Relaxed structures from a DFT study of these cases:
- a 2-atom Bi cluster on graphene
- a single Bi adatom on graphene
- a 3-atom Bi cluster on graphene
- a 4-atom Bi cluster on graphene
- a 5-atom Bi cluster on graphene
- a 6-atom Bi cluster on graphene

They can include metastable forms and reference structures, such as a clean host or a free molecule. Learned potentials proposed many of the starting structures, and made any amorphous part.

A slab (Bi4C50), relaxed in r2SCAN+rVV10:
54
Lattice="12.2745 0 0 6.1372 10.63 0 0 0 18.5" pbc="T T F"
C -0.001 -0.001 2.018
C 2.454 0 1.986
C 4.908 -0.001 1.958
C 7.364 0 1.985
C 9.819 0 2.017
C 1.228 0.709 2.005
C 3.683 0.709 1.964
C 6.138 0.71 1.964
C 8.593 0.709 2.002
C 11.048 0.709 2.022
C 1.227 2.126 2.005
C 3.681 2.125 1.968
C 6.136 2.126 1.963
C 8.591 2.126 2.002
C 11.046 2.125 2.022
C 2.456 2.835 1.989
C 4.911 2.835 1.962
C 7.365 2.835 1.984
C 9.821 2.835 2.017
C 12.275 2.835 2.018
C 2.454 4.252 2
C 4.909 4.252 1.975
C 7.364 4.251 1.993
C 9.819 4.251 2.018
C 12.274 4.251 2.019
C 3.684 4.961 1.994
C 6.138 4.961 1.988
C 8.593 4.961 2.009
C 11.048 4.961 2.02
C 13.503 4.961 2.014
C 3.682 6.378 2.01
C 6.136 6.377 2.006
C 8.591 6.378 2.011
C 11.046 6.377 2.011
C 13.501 6.378 2.013
C 4.911 7.087 2.013
C 7.366 7.087 2.012
C 9.821 7.087 2.004
C 12.275 7.087 2.007
C 14.73 7.087 2.013
C 4.909 8.503 2.021
C 7.364 8.504 2.01
C 9.819 8.503 1.986
C 12.273 8.504 1.99
C 14.728 8.504 2.012
C 6.138 9.213 2.018
C 8.593 9.213 1.993
C 11.048 9.213 1.971
C 13.503 9.214 1.996
C 15.958 9.213 2.018
Bi 5.641 0.062 5.698
Bi 4.313 2.734 5.697
Bi 6.742 4.132 5.699
Bi 9.341 9.303 5.706

A slab (Bi4C50), relaxed in r2SCAN+rVV10:
54
Lattice="12.2745 0 0 6.1372 10.63 0 0 0 18.5" pbc="T T F"
C -0.001 0 1.955
C 4.907 -0.001 2.009
C 7.363 -0.001 2.01
C 9.819 0 1.977
C 1.228 0.709 1.966
C 3.682 0.709 1.997
C 6.137 0.709 2.015
C 8.592 0.708 2
C 11.048 0.71 1.97
C 1.226 2.126 1.986
C 3.682 2.125 2.006
C 6.135 2.125 2.018
C 8.59 2.125 2.01
C 11.046 2.127 1.99
C 2.456 2.835 2.002
C 4.91 2.836 2.016
C 7.365 2.834 2.019
C 9.819 2.835 2.007
C 12.275 2.835 1.996
C 2.454 4.251 2.012
C 4.909 4.252 2.015
C 7.364 4.251 2.018
C 9.82 4.251 2.016
C 12.274 4.252 2.013
C 3.683 4.962 2.012
C 6.139 4.961 2.013
C 8.593 4.96 2.016
C 11.048 4.962 2.018
C 13.503 4.961 2.016
C 3.682 6.378 2.002
C 6.137 6.378 1.996
C 8.592 6.377 2.007
C 11.047 6.378 2.019
C 13.502 6.378 2.017
C 4.911 7.087 1.986
C 7.367 7.086 1.99
C 9.821 7.087 2.01
C 12.276 7.088 2.019
C 14.73 7.088 2.006
C 4.91 8.504 1.966
C 7.362 8.503 1.97
C 9.818 8.504 2.001
C 12.274 8.504 2.016
C 14.73 8.505 1.997
C 6.139 9.215 1.955
C 8.592 9.212 1.977
C 11.047 9.213 2.01
C 13.503 9.213 2.009
C 15.959 9.215 1.974
C 8.591 10.628 1.974
Bi 1.478 0.746 5.596
Bi 16.934 8.465 5.595
Bi 10.822 0.767 5.821
Bi 7.59 8.444 5.82

A slab (Bi4C50), relaxed in r2SCAN+rVV10:
54
Lattice="12.2745 0 0 6.1372 10.63 0 0 0 18.5" pbc="T T F"
C -0.001 0 1.956
C 2.455 -0.001 1.971
C 4.91 0 2.007
C 7.365 0 2.01
C 9.82 0 1.979
C 1.227 0.708 1.962
C 3.682 0.708 1.993
C 6.137 0.709 2.015
C 8.592 0.709 2.003
C 11.047 0.708 1.974
C 1.227 2.126 1.981
C 3.682 2.126 2.001
C 6.137 2.126 2.018
C 8.592 2.126 2.015
C 11.047 2.126 1.996
C 2.455 2.835 1.996
C 4.91 2.835 2.014
C 7.365 2.834 2.022
C 9.82 2.834 2.014
C 12.274 2.834 1.997
C 2.455 4.252 2.007
C 4.91 4.252 2.012
C 7.365 4.252 2.022
C 9.82 4.252 2.022
C 12.274 4.252 2.014
C 3.682 4.961 2.007
C 6.137 4.961 2.014
C 8.592 4.961 2.022
C 11.047 4.961 2.022
C 13.502 4.961 2.012
C 3.683 6.378 1.996
C 6.137 6.378 1.997
C 8.592 6.378 2.014
C 11.047 6.378 2.022
C 13.502 6.378 2.013
C 4.91 7.086 1.981
C 7.365 7.087 1.996
C 9.819 7.087 2.015
C 12.275 7.087 2.018
C 14.729 7.087 2.001
C 4.91 8.504 1.962
C 7.365 8.504 1.974
C 9.819 8.504 2.003
C 12.274 8.504 2.014
C 14.729 8.504 1.993
C 6.138 9.213 1.956
C 8.592 9.213 1.979
C 11.047 9.213 2.01
C 13.502 9.213 2.007
C 15.957 9.213 1.971
Bi 1.455 0.709 5.51
Bi 16.957 8.504 5.51
Bi 10.867 0.734 6.15
Bi 7.544 8.479 6.15

A slab (Bi4C50), relaxed in r2SCAN+rVV10:
54
Lattice="12.2745 0 0 6.1372 10.63 0 0 0 18.5" pbc="T T F"
C 0 0 2.015
C 2.455 0 2.009
C 4.91 -0.001 1.998
C 7.365 0 1.997
C 9.819 0 2.01
C 1.227 0.709 2.014
C 3.682 0.709 2.009
C 6.137 0.708 2.005
C 8.592 0.709 2.009
C 11.047 0.709 2.014
C 1.227 2.126 2.01
C 3.682 2.126 2.015
C 6.137 2.126 2.017
C 8.592 2.126 2.015
C 11.047 2.126 2.01
C 2.455 2.835 2.01
C 4.91 2.835 2.018
C 7.365 2.835 2.018
C 9.82 2.835 2.01
C 12.274 2.835 2.003
C 2.455 4.252 1.999
C 4.91 4.252 2.017
C 7.365 4.252 2.017
C 9.82 4.252 1.999
C 12.274 4.252 1.984
C 3.682 4.961 2.007
C 6.137 4.961 2.018
C 8.592 4.961 2.006
C 11.047 4.961 1.978
C 13.502 4.961 1.979
C 3.682 6.378 2
C 6.137 6.378 2.015
C 8.592 6.378 1.998
C 11.048 6.378 1.963
C 13.502 6.378 1.964
C 4.91 7.087 2.01
C 7.365 7.087 2.01
C 9.82 7.087 1.977
C 12.274 7.087 1.953
C 14.729 7.087 1.979
C 4.91 8.504 2.01
C 7.365 8.504 2.01
C 9.82 8.504 1.982
C 12.274 8.504 1.962
C 14.73 8.504 1.983
C 6.137 9.213 2.014
C 8.592 9.213 2.002
C 11.047 9.213 1.977
C 13.502 9.212 1.977
C 15.957 9.213 2.003
Bi 13.416 5.82 5.714
Bi 10.565 6.681 5.679
Bi 12.737 8.719 5.671
Bi 12.219 7.106 8.123

A slab (Bi4C50), relaxed in r2SCAN+rVV10:
54
Lattice="12.2745 0 0 6.1372 10.63 0 0 0 18.5" pbc="T T F"
C 0 0 2.013
C 2.456 0 1.985
C 4.91 0 1.962
C 7.365 0.001 1.987
C 9.819 0 2.014
C 1.228 0.709 1.999
C 3.683 0.708 1.96
C 6.137 0.709 1.962
C 8.592 0.709 2.001
C 11.047 0.708 2.016
C 1.228 2.126 1.997
C 3.683 2.126 1.956
C 6.137 2.126 1.957
C 8.592 2.126 1.999
C 11.047 2.126 2.016
C 2.455 2.835 1.98
C 4.909 2.834 1.954
C 7.364 2.834 1.981
C 9.819 2.834 2.012
C 12.274 2.835 2.012
C 2.455 4.252 1.996
C 4.91 4.252 1.977
C 7.364 4.252 1.994
C 9.819 4.252 2.015
C 12.275 4.252 2.015
C 3.682 4.96 1.994
C 6.137 4.961 1.993
C 8.592 4.96 2.011
C 11.047 4.96 2.018
C 13.502 4.961 2.011
C 3.682 6.378 2.01
C 6.137 6.378 2.01
C 8.592 6.378 2.015
C 11.047 6.378 2.016
C 13.502 6.378 2.015
C 4.91 7.087 2.014
C 7.365 7.087 2.015
C 9.82 7.086 2.014
C 12.274 7.086 2.014
C 14.729 7.087 2.015
C 4.91 8.504 2.019
C 7.365 8.504 2.013
C 9.82 8.504 2.002
C 12.274 8.504 2.002
C 14.729 8.504 2.014
C 6.137 9.213 2.016
C 8.593 9.213 2.001
C 11.047 9.213 1.988
C 13.502 9.213 2.002
C 15.957 9.213 2.017
Bi 5.973 0.31 5.717
Bi 3.333 1.687 5.666
Bi 5.846 3.285 5.675
Bi 5.019 1.794 8.12

A slab (Bi4C50), relaxed in PBEsol:
54
Lattice="12.294 0 0 6.147 10.6469 0 0 0 18.5294" pbc="T T F"
C -0.001 0 1.992
C 2.458 -0.001 1.994
C 4.917 0 2.003
C 7.376 0 2.004
C 9.836 0 1.996
C 1.229 0.71 1.995
C 3.688 0.709 2.001
C 6.147 0.71 2.006
C 8.606 0.709 2.002
C 11.065 0.71 1.997
C 1.229 2.13 1.999
C 3.689 2.129 2.004
C 6.147 2.129 2.007
C 8.605 2.129 2.007
C 11.064 2.13 2.004
C 2.459 2.839 2.003
C 4.918 2.84 2.007
C 7.376 2.839 2.009
C 9.835 2.839 2.007
C 12.294 2.839 2.004
C 2.459 4.259 2.005
C 4.918 4.259 2.007
C 7.377 4.258 2.009
C 9.835 4.258 2.01
C 12.294 4.259 2.008
C 3.688 4.969 2.005
C 6.147 4.968 2.008
C 8.606 4.968 2.01
C 11.064 4.969 2.009
C 13.524 4.968 2.007
C 3.688 6.388 2.003
C 6.147 6.388 2.004
C 8.606 6.388 2.007
C 11.065 6.389 2.009
C 13.523 6.388 2.007
C 4.918 7.098 1.999
C 7.377 7.098 2.004
C 9.835 7.098 2.007
C 12.294 7.099 2.007
C 14.752 7.098 2.004
C 4.918 8.518 1.995
C 7.376 8.517 1.997
C 9.835 8.518 2.002
C 12.294 8.518 2.005
C 14.754 8.518 2.001
C 6.148 9.228 1.992
C 8.605 9.227 1.996
C 11.064 9.227 2.004
C 13.524 9.227 2.003
C 15.982 9.228 1.994
Bi 1.431 0.678 5.655
Bi 17.01 8.55 5.655
Bi 10.915 0.71 6.422
Bi 7.526 8.517 6.422

A slab (Bi4C50), relaxed in rev-vdW-DF2:
54
Lattice="12.3195 0 0 6.1598 10.669 0 0 0 18.5679" pbc="T T F"
C -0.001 0 1.963
C 2.464 -0.001 1.978
C 4.928 0 2.014
C 7.392 0 2.017
C 9.856 0 1.986
C 1.232 0.711 1.97
C 3.696 0.711 2
C 6.16 0.711 2.022
C 8.624 0.711 2.011
C 11.088 0.711 1.981
C 1.232 2.134 1.988
C 3.696 2.134 2.008
C 6.16 2.134 2.026
C 8.624 2.134 2.023
C 11.088 2.134 2.003
C 2.464 2.845 2.003
C 4.928 2.845 2.021
C 7.392 2.845 2.029
C 9.856 2.845 2.021
C 12.319 2.845 2.004
C 2.464 4.268 2.014
C 4.928 4.268 2.02
C 7.392 4.268 2.029
C 9.856 4.268 2.03
C 12.319 4.268 2.021
C 3.696 4.979 2.014
C 6.16 4.979 2.021
C 8.624 4.979 2.03
C 11.088 4.979 2.029
C 13.552 4.979 2.02
C 3.696 6.402 2.003
C 6.16 6.402 2.004
C 8.624 6.402 2.021
C 11.088 6.402 2.029
C 13.552 6.402 2.021
C 4.928 7.112 1.988
C 7.392 7.113 2.003
C 9.855 7.113 2.023
C 12.319 7.113 2.025
C 14.783 7.113 2.008
C 4.928 8.536 1.97
C 7.392 8.536 1.981
C 9.855 8.535 2.011
C 12.319 8.535 2.022
C 14.783 8.536 2
C 6.16 9.247 1.963
C 8.624 9.246 1.987
C 11.087 9.246 2.017
C 13.552 9.246 2.014
C 16.015 9.247 1.978
Bi 1.46 0.712 5.53
Bi 17.019 8.535 5.53
Bi 10.907 0.736 6.173
Bi 7.572 8.51 6.173

A slab (Bi4C50), relaxed in PBEsol:
54
Lattice="12.294 0 0 6.147 10.6469 0 0 0 18.5294" pbc="T T F"
C 0 0 2.009
C 2.459 0 2.006
C 4.917 0 2.001
C 7.376 0 2.003
C 9.835 0 2.007
C 1.229 0.71 2.009
C 3.688 0.71 2.006
C 6.147 0.71 2.006
C 8.606 0.71 2.008
C 11.065 0.71 2.009
C 1.229 2.129 2.007
C 3.688 2.129 2.009
C 6.147 2.129 2.011
C 8.606 2.129 2.009
C 11.065 2.129 2.007
C 2.459 2.839 2.008
C 4.918 2.839 2.011
C 7.376 2.839 2.011
C 9.835 2.839 2.007
C 12.294 2.839 2.004
C 2.459 4.259 2.005
C 4.918 4.259 2.011
C 7.376 4.259 2.011
C 9.835 4.259 2.002
C 12.294 4.259 1.997
C 3.688 4.969 2.007
C 6.147 4.969 2.011
C 8.606 4.968 2.006
C 11.065 4.968 1.994
C 13.523 4.969 1.996
C 3.688 6.388 2.003
C 6.147 6.388 2.009
C 8.606 6.388 2.003
C 11.065 6.388 1.988
C 13.523 6.389 1.989
C 4.918 7.098 2.007
C 7.376 7.098 2.007
C 9.835 7.098 1.994
C 12.294 7.098 1.984
C 14.753 7.098 1.994
C 4.918 8.518 2.007
C 7.376 8.518 2.007
C 9.835 8.518 1.995
C 12.294 8.517 1.987
C 14.753 8.517 1.996
C 6.147 9.227 2.008
C 8.606 9.227 2.003
C 11.064 9.227 1.992
C 13.524 9.227 1.994
C 15.982 9.227 2.004
Bi 13.473 5.856 5.798
Bi 10.625 6.692 5.777
Bi 12.774 8.74 5.769
Bi 12.278 7.118 8.211

A slab (Bi4C50), relaxed in rev-vdW-DF2:
54
Lattice="12.3195 0 0 6.1598 10.669 0 0 0 18.5679" pbc="T T F"
C 0 0 2.025
C 2.464 0 2.018
C 4.928 -0.001 2.004
C 7.392 0 2.005
C 9.855 0 2.019
C 1.232 0.711 2.023
C 3.696 0.711 2.017
C 6.16 0.711 2.012
C 8.623 0.711 2.018
C 11.087 0.711 2.024
C 1.232 2.134 2.019
C 3.696 2.134 2.023
C 6.16 2.134 2.025
C 8.624 2.134 2.023
C 11.088 2.134 2.019
C 2.464 2.845 2.018
C 4.928 2.845 2.026
C 7.392 2.845 2.026
C 9.856 2.845 2.018
C 12.319 2.845 2.011
C 2.464 4.268 2.006
C 4.928 4.268 2.026
C 7.392 4.268 2.025
C 9.856 4.268 2.005
C 12.319 4.268 1.99
C 3.696 4.979 2.014
C 6.16 4.979 2.026
C 8.624 4.979 2.012
C 11.088 4.979 1.983
C 13.551 4.979 1.985
C 3.696 6.402 2.006
C 6.16 6.401 2.023
C 8.624 6.402 2.004
C 11.088 6.401 1.968
C 13.551 6.402 1.97
C 4.928 7.113 2.018
C 7.392 7.113 2.017
C 9.856 7.113 1.982
C 12.32 7.113 1.959
C 14.784 7.113 1.985
C 4.928 8.535 2.019
C 7.392 8.535 2.018
C 9.856 8.536 1.988
C 12.319 8.535 1.968
C 14.784 8.535 1.99
C 6.16 9.246 2.023
C 8.624 9.246 2.009
C 11.088 9.246 1.982
C 13.552 9.246 1.984
C 16.015 9.246 2.011
Bi 13.49 5.852 5.727
Bi 10.607 6.693 5.705
Bi 12.777 8.769 5.699
Bi 12.278 7.126 8.163

A slab (Bi5C50, net moment 1 μB), relaxed in r2SCAN+rVV10:
55
Lattice="12.2745 0 0 6.1372 10.63 0 0 0 18.5" pbc="T T F"
C 2.454 -0.001 2.022
C 4.909 -0.001 2.013
C 7.364 0 2.01
C 9.819 0 2.017
C 12.273 0 2.024
C 1.228 0.709 2.021
C 3.683 0.709 2.014
C 6.138 0.709 2.002
C 8.593 0.71 2.003
C 11.047 0.71 2.014
C 1.227 2.126 2.011
C 3.682 2.125 2.004
C 6.136 2.125 1.981
C 8.591 2.126 1.976
C 11.046 2.126 1.994
C 2.456 2.835 2.006
C 4.91 2.835 1.985
C 7.365 2.835 1.964
C 9.82 2.835 1.97
C 12.276 2.836 1.997
C 2.454 4.252 2.003
C 4.909 4.251 1.982
C 7.364 4.251 1.957
C 9.818 4.251 1.955
C 12.274 4.252 1.984
C 3.684 4.961 2
C 6.138 4.961 1.973
C 8.592 4.961 1.957
C 11.047 4.961 1.966
C 13.503 4.962 1.999
C 3.682 6.378 2.011
C 6.137 6.377 1.995
C 8.591 6.377 1.98
C 11.046 6.378 1.982
C 13.501 6.378 2.006
C 4.911 7.087 2.013
C 7.366 7.087 2
C 9.82 7.087 1.991
C 12.275 7.087 2.002
C 14.731 7.087 2.017
C 4.909 8.504 2.024
C 7.364 8.503 2.019
C 9.818 8.503 2.011
C 12.274 8.504 2.014
C 14.729 8.503 2.022
C 6.138 9.214 2.026
C 8.592 9.213 2.02
C 11.048 9.213 2.015
C 13.503 9.213 2.019
C 15.958 9.213 2.025
Bi 6.5 3.77 5.531
Bi 10.733 4.856 5.464
Bi 9.095 2.412 6.13
Bi 8.116 6.225 6.077
Bi 9.58 4.598 8.174

A slab (Bi5C50, net moment 1 μB), relaxed in r2SCAN+rVV10:
55
Lattice="12.2745 0 0 6.1372 10.63 0 0 0 18.5" pbc="T T F"
C 0 -0.001 1.99
C 2.455 0 2.017
C 4.91 0 2.024
C 7.365 0 2.002
C 9.819 -0.001 1.978
C 1.227 0.709 1.997
C 3.682 0.709 2.023
C 6.137 0.709 2.015
C 8.592 0.708 1.98
C 11.046 0.709 1.973
C 3.682 2.126 2.018
C 6.138 2.126 2.013
C 8.593 2.126 1.976
C 11.047 2.127 1.956
C 13.501 2.127 1.984
C 2.455 2.835 2.002
C 4.91 2.834 2.021
C 7.365 2.834 1.996
C 9.82 2.835 1.956
C 12.273 2.836 1.957
C 2.454 4.252 2.002
C 4.91 4.252 2.022
C 7.365 4.251 2.001
C 9.82 4.252 1.962
C 12.274 4.252 1.958
C 3.682 4.96 2.018
C 6.137 4.96 2.019
C 8.592 4.961 1.989
C 11.047 4.961 1.961
C 13.501 4.961 1.985
C 3.683 6.378 2.018
C 6.137 6.377 2.022
C 8.592 6.378 2.004
C 11.047 6.378 1.989
C 13.502 6.378 1.997
C 4.91 7.086 2.021
C 7.365 7.086 2.017
C 9.819 7.087 2.005
C 12.275 7.087 1.999
C 14.73 7.086 2.011
C 4.91 8.504 2.01
C 7.365 8.504 2.018
C 9.82 8.504 2.02
C 12.274 8.504 2.013
C 14.729 8.504 2.008
C 6.137 9.212 2.007
C 8.592 9.213 2.021
C 11.047 9.213 2.021
C 13.502 9.213 2.009
C 15.957 9.212 1.999
Bi 10.99 0.364 5.625
Bi 8.605 1.879 5.716
Bi 13.28 2.257 5.678
Bi 9.354 4.672 5.695
Bi 12.241 4.882 5.757

A slab (Bi5C50, net moment 1 μB), relaxed in r2SCAN+rVV10:
55
Lattice="12.2745 0 0 6.1372 10.63 0 0 0 18.5" pbc="T T F"
C 7.364 -0.001 1.949
C 13.501 9.213 1.949
C 0 0 2.017
C 2.455 0 2.014
C 4.91 0 1.975
C 9.82 0 1.983
C 1.227 0.709 2.021
C 3.683 0.708 2.003
C 6.137 0.708 1.964
C 8.592 0.708 1.964
C 11.047 0.709 2.005
C 1.227 2.126 2.022
C 3.682 2.126 2.014
C 6.137 2.126 1.987
C 8.592 2.126 1.982
C 11.047 2.126 2.007
C 2.455 2.835 2.023
C 4.91 2.834 2.01
C 7.365 2.835 1.992
C 9.82 2.835 1.999
C 12.274 2.835 2.016
C 2.455 4.252 2.021
C 4.91 4.252 2.021
C 7.365 4.252 2.011
C 9.82 4.252 2.005
C 12.274 4.252 2.01
C 3.682 4.961 2.023
C 6.137 4.961 2.021
C 8.592 4.961 2.009
C 11.047 4.961 2.001
C 13.502 4.961 2.011
C 3.682 6.378 2.017
C 6.137 6.378 2.025
C 8.592 6.378 2.01
C 11.047 6.378 1.985
C 13.501 6.378 1.992
C 4.91 7.087 2.022
C 7.365 7.087 2.02
C 9.82 7.087 1.993
C 12.274 7.087 1.972
C 14.729 7.087 1.996
C 4.91 8.504 2.014
C 7.365 8.504 2.02
C 9.82 8.504 1.989
C 12.274 8.505 1.955
C 14.729 8.505 1.975
C 6.137 9.213 2.02
C 8.592 9.213 2.009
C 11.047 9.213 1.967
C 15.957 9.213 1.99
Bi 7.67 0.881 5.494
Bi 11.685 7.737 5.607
Bi 14.549 8.599 5.816
Bi 11.197 10.503 6.639
Bi 13.784 10.313 8.198

A slab (Bi5C50, net moment 1 μB), relaxed in r2SCAN+rVV10:
55
Lattice="12.2745 0 0 6.1372 10.63 0 0 0 18.5" pbc="T T F"
C 0 0 2.022
C 2.455 0 2.023
C 4.91 0 2.011
C 7.365 0 2.003
C 9.819 0 2.01
C 1.227 0.709 2.023
C 3.682 0.709 2.021
C 6.137 0.709 2.009
C 8.592 0.709 2.005
C 11.047 0.709 2.014
C 1.227 2.126 2.015
C 3.682 2.126 2.02
C 6.138 2.126 2.01
C 8.592 2.126 1.996
C 11.047 2.126 2
C 2.455 2.835 2.015
C 4.91 2.835 2.015
C 7.365 2.835 1.999
C 9.82 2.835 1.985
C 12.274 2.835 1.999
C 2.455 4.252 2.002
C 4.91 4.252 2.012
C 7.365 4.252 1.992
C 9.82 4.252 1.97
C 12.274 4.252 1.978
C 3.682 4.961 2.007
C 6.137 4.96 2.005
C 8.592 4.961 1.977
C 11.047 4.961 1.963
C 13.502 4.961 1.979
C 3.683 6.378 2.003
C 6.138 6.378 2.01
C 8.592 6.378 1.988
C 11.046 6.377 1.962
C 13.502 6.378 1.967
C 4.91 7.087 2.012
C 7.365 7.086 2.008
C 9.82 7.086 1.982
C 12.274 7.086 1.959
C 14.729 7.086 1.988
C 4.91 8.504 2.016
C 7.365 8.504 2.018
C 9.82 8.503 2
C 12.274 8.504 1.976
C 14.73 8.504 1.996
C 6.137 9.213 2.022
C 8.592 9.212 2.016
C 11.047 9.213 1.996
C 13.502 9.213 1.991
C 15.957 9.213 2.01
Bi 12.611 7.329 5.445
Bi 9.491 4.296 5.61
Bi 12.469 4.351 5.919
Bi 9.765 7.158 6.437
Bi 12.103 6.336 8.184

A slab (Bi5C50, net moment 1 μB), relaxed in PBEsol:
55
Lattice="12.294 0 0 6.147 10.6469 0 0 0 18.5294" pbc="T T F"
C 0 -0.001 2.002
C 2.459 0 2.012
C 4.918 0 2.013
C 7.376 0 2.003
C 9.834 -0.001 1.995
C 1.229 0.71 2.006
C 3.688 0.71 2.014
C 6.147 0.71 2.009
C 8.606 0.709 1.997
C 11.064 0.71 1.998
C 3.688 2.13 2.013
C 6.147 2.129 2.01
C 8.607 2.129 1.999
C 11.064 2.13 1.985
C 13.522 2.13 2.003
C 2.459 2.84 2.008
C 4.918 2.839 2.013
C 7.377 2.839 2.006
C 9.836 2.839 1.986
C 12.293 2.84 1.985
C 2.459 4.259 2.004
C 4.918 4.258 2.013
C 7.376 4.258 2.008
C 9.836 4.258 1.99
C 12.294 4.259 1.982
C 3.688 4.968 2.01
C 6.147 4.968 2.013
C 8.605 4.969 2.005
C 11.065 4.969 1.984
C 13.523 4.969 1.995
C 3.688 6.388 2.008
C 6.147 6.388 2.012
C 8.605 6.389 2.006
C 11.065 6.389 1.994
C 13.524 6.389 1.997
C 4.918 7.098 2.011
C 7.376 7.098 2.01
C 9.835 7.098 2.002
C 12.294 7.098 1.997
C 14.753 7.098 2.003
C 4.918 8.517 2.006
C 7.377 8.518 2.01
C 9.835 8.518 2.009
C 12.294 8.518 2.003
C 14.753 8.517 2.001
C 6.147 9.227 2.006
C 8.606 9.227 2.011
C 11.065 9.228 2.008
C 13.523 9.227 2.002
C 15.982 9.227 2.001
Bi 11.046 0.393 5.746
Bi 13.315 2.25 5.844
Bi 9.433 4.666 5.813
Bi 8.67 1.893 5.899
Bi 12.309 4.87 5.967

A slab (Bi5C50, net moment 1 μB), relaxed in rev-vdW-DF2:
55
Lattice="12.3195 0 0 6.1598 10.669 0 0 0 18.5679" pbc="T T F"
C 0 0 1.995
C 2.464 0 2.023
C 4.928 0 2.031
C 7.392 0 2.01
C 9.855 0 1.985
C 1.232 0.711 2.002
C 3.696 0.711 2.029
C 6.16 0.711 2.022
C 8.624 0.711 1.988
C 11.087 0.712 1.981
C 1.231 2.134 1.992
C 3.696 2.134 2.025
C 6.16 2.134 2.02
C 8.624 2.134 1.985
C 11.087 2.135 1.963
C 2.464 2.846 2.009
C 4.928 2.845 2.028
C 7.392 2.845 2.004
C 9.856 2.845 1.966
C 12.319 2.846 1.965
C 2.464 4.268 2.008
C 4.928 4.268 2.03
C 7.391 4.267 2.01
C 9.856 4.267 1.973
C 12.319 4.267 1.966
C 3.696 4.979 2.026
C 6.16 4.979 2.027
C 8.624 4.979 2
C 11.088 4.979 1.969
C 13.551 4.979 1.992
C 3.696 6.402 2.026
C 6.16 6.402 2.03
C 8.624 6.402 2.012
C 11.088 6.401 1.995
C 13.552 6.401 2.003
C 4.928 7.113 2.029
C 7.392 7.113 2.025
C 9.856 7.113 2.011
C 12.32 7.113 2.005
C 14.783 7.113 2.017
C 4.928 8.535 2.016
C 7.392 8.535 2.024
C 9.856 8.535 2.026
C 12.319 8.535 2.02
C 14.783 8.535 2.014
C 6.16 9.246 2.012
C 8.624 9.246 2.028
C 11.088 9.246 2.028
C 13.552 9.247 2.016
C 16.015 9.247 2.005
Bi 11.057 0.376 5.657
Bi 13.365 2.254 5.721
Bi 9.423 4.7 5.704
Bi 8.654 1.892 5.758
Bi 12.335 4.899 5.802

A slab (Bi5C50, net moment 1 μB), relaxed in PBEsol:
55
Lattice="12.294 0 0 6.147 10.6469 0 0 0 18.5294" pbc="T T F"
C 0 0 2.012
C 2.459 0 2.013
C 4.917 0.001 2.007
C 7.377 0.001 2.002
C 9.835 0 2.005
C 1.229 0.71 2.013
C 3.688 0.71 2.011
C 6.147 0.71 2.004
C 8.606 0.71 2.003
C 11.065 0.71 2.009
C 1.229 2.13 2.01
C 3.688 2.13 2.01
C 6.147 2.13 2.006
C 8.606 2.13 2.002
C 11.064 2.129 2.007
C 2.458 2.84 2.008
C 4.918 2.839 2.006
C 7.377 2.84 2.002
C 9.835 2.839 2.003
C 12.293 2.84 2.008
C 2.459 4.259 2.001
C 4.918 4.259 2.003
C 7.377 4.26 2
C 9.835 4.259 2.005
C 12.294 4.26 2.002
C 3.688 4.969 2
C 6.147 4.968 2.001
C 8.606 4.969 2
C 11.064 4.968 1.998
C 13.524 4.968 1.997
C 3.689 6.389 1.998
C 6.147 6.388 2.003
C 8.605 6.388 1.999
C 11.064 6.387 1.995
C 13.524 6.388 1.993
C 4.918 7.098 2.003
C 7.377 7.098 2.003
C 9.835 7.097 1.998
C 12.294 7.098 1.995
C 14.753 7.098 1.994
C 4.918 8.518 2.005
C 7.377 8.518 2.008
C 9.835 8.516 2.003
C 12.294 8.517 1.997
C 14.753 8.518 1.996
C 6.147 9.227 2.01
C 8.607 9.227 2.009
C 11.065 9.227 2.002
C 13.523 9.227 1.998
C 15.982 9.227 2.003
Bi 12.586 7.234 5.635
Bi 9.498 4.219 5.771
Bi 12.454 4.262 6.137
Bi 9.749 7.054 6.647
Bi 12.092 6.256 8.377

A slab (Bi5C50, net moment 1 μB), relaxed in rev-vdW-DF2:
55
Lattice="12.3195 0 0 6.1598 10.669 0 0 0 18.5679" pbc="T T F"
C 0 0 2.029
C 2.464 0 2.03
C 4.927 0 2.016
C 7.391 0 2.007
C 9.855 0 2.016
C 1.232 0.711 2.031
C 3.696 0.712 2.027
C 6.16 0.712 2.014
C 8.623 0.711 2.011
C 11.087 0.71 2.021
C 1.232 2.134 2.025
C 3.696 2.135 2.027
C 6.16 2.135 2.017
C 8.624 2.134 2.006
C 11.087 2.133 2.011
C 2.463 2.846 2.022
C 4.928 2.845 2.021
C 7.392 2.846 2.009
C 9.856 2.845 1.997
C 12.319 2.845 2.011
C 2.464 4.268 2.007
C 4.928 4.268 2.017
C 7.393 4.269 2.002
C 9.856 4.267 1.988
C 12.319 4.268 1.99
C 3.696 4.979 2.011
C 6.16 4.979 2.011
C 8.624 4.98 1.991
C 11.088 4.979 1.977
C 13.551 4.979 1.988
C 3.696 6.402 2.005
C 6.16 6.401 2.015
C 8.624 6.402 1.996
C 11.088 6.4 1.974
C 13.552 6.401 1.975
C 4.928 7.112 2.016
C 7.392 7.112 2.012
C 9.856 7.112 1.991
C 12.319 7.113 1.971
C 14.783 7.113 1.99
C 4.928 8.535 2.02
C 7.392 8.535 2.023
C 9.856 8.534 2.006
C 12.319 8.536 1.984
C 14.783 8.535 1.997
C 6.16 9.246 2.027
C 8.624 9.246 2.022
C 11.088 9.246 2.001
C 13.551 9.246 1.995
C 16.015 9.246 2.013
Bi 12.633 7.221 5.516
Bi 9.489 4.154 5.639
Bi 12.483 4.21 5.978
Bi 9.742 7.038 6.466
Bi 12.075 6.207 8.264
